Crystal record: Sr2Ga2Al2TeS7 (Cm)

This crystal was built from BaGaAlTe4 (P4/nbm; itself a constructed crystal) by replacing Ba by Sr, then replacing 87.5% of the Te by S in an ordered pattern.

Structure relaxed by r2SCAN in our DFT code. Also run on that structure: the hybrid HSE06 (VASP). Relaxed separately: PBEsol (our DFT code).

Computing times, on virtual CPUs of a shared AMD EPYC server
Method | k-points | One run
r2SCAN (our DFT code) | 3×3×4 | 92 s on 1 CPU
PBEsol (our DFT code) | 3×3×4 | 44 s on 1 CPU
HSE06 (VASP) | 2×2×2 | not given
One run is the wall time to compute the 14-atom cell from scratch, at fixed geometry with those k-points, plus any analysis of its bands, orbitals and charges, which differs between methods.

Spin-orbit coupling is left out of the properties listed below, though the crystal holds Te. The formation energy's elemental references include the S8 molecule.

The crystal is monoclinic, Cm (No. 8), with a = 10.855 Å, b = 10.654 Å, c = 6.042 Å, β = 90.6°. Its sites are Al 2a (0.9816, 0, 0.514), 2a (0.5034, 0, 0.495); Ga 2a (0.9964, 0, 0.003), 2a (0.5037, 0, 0.000); S 2a (0.3465, 0, 0.748), 4b (0.4894, 0.3371, 0.755), 4b (0.0059, 0.3383, 0.247), 2a (0.6613, 0, 0.748), 2a (0.8346, 0, 0.245); Te 2a (0.1801, 0, 0.274); Sr 4b (0.2509, 0.2565, 0.983).

Property | r2SCAN | HSE06 | PBEsol
Band gap (eV) | 3.17 | 3.79 | 2.62
Formation energy (eV/atom) | −1.450 | n/a | −1.252
Volume per atom (Å³) | 24.96 | n/a | 23.92
Mean static permittivity | 9.3 | n/a | 10.0
Bulk modulus (GPa) | n/a | n/a | 36
Harmonic-mean electron mass (m_e) | 0.413 | n/a | 0.385

In r2SCAN the valence edge is mainly Te p and S p.

At 0 K, r2SCAN finds no imaginary vibration at the zone centre. Its r2SCAN energy of mixing from SrGaAlTe4 and SrGaAlS4 in the P4/nbm structure is +22 meV/atom.